Relaxed point defects in LaY2Ni9 (R-3m)

Each is one defect in a periodic cell, named by the atoms that it adds and removes. Nearby atoms may have rearranged, and its site needn't be the most stable one. Unless it was free, the lattice is the bulk crystal's, which may come from another functional.

One interstitial H atom (HLaNi9Y2, net moment 0.7 μB), relaxed in r2SCAN with the lattice free:
13
Lattice="2.4997 4.3296 0 2.4997 -4.3296 0 0 11.5455 -8.1623" pbc="T T T"
La 4.942 11.5 -8.112
Ni 1.232 9.358 -6.137
Ni 3.652 9.358 -6.137
Ni 2.442 11.454 -6.137
H 2.442 4.284 -5.502
Y 2.442 7.171 -4.692
Ni 4.942 5.727 -4.05
Y 2.442 4.284 -3.301
Ni 2.442 -0.047 -2.01
Ni 1.191 2.12 -2.01
Ni 3.693 2.12 -2.01
Ni 2.442 -1.489 -0.018
Ni 2.442 1.398 -0.007
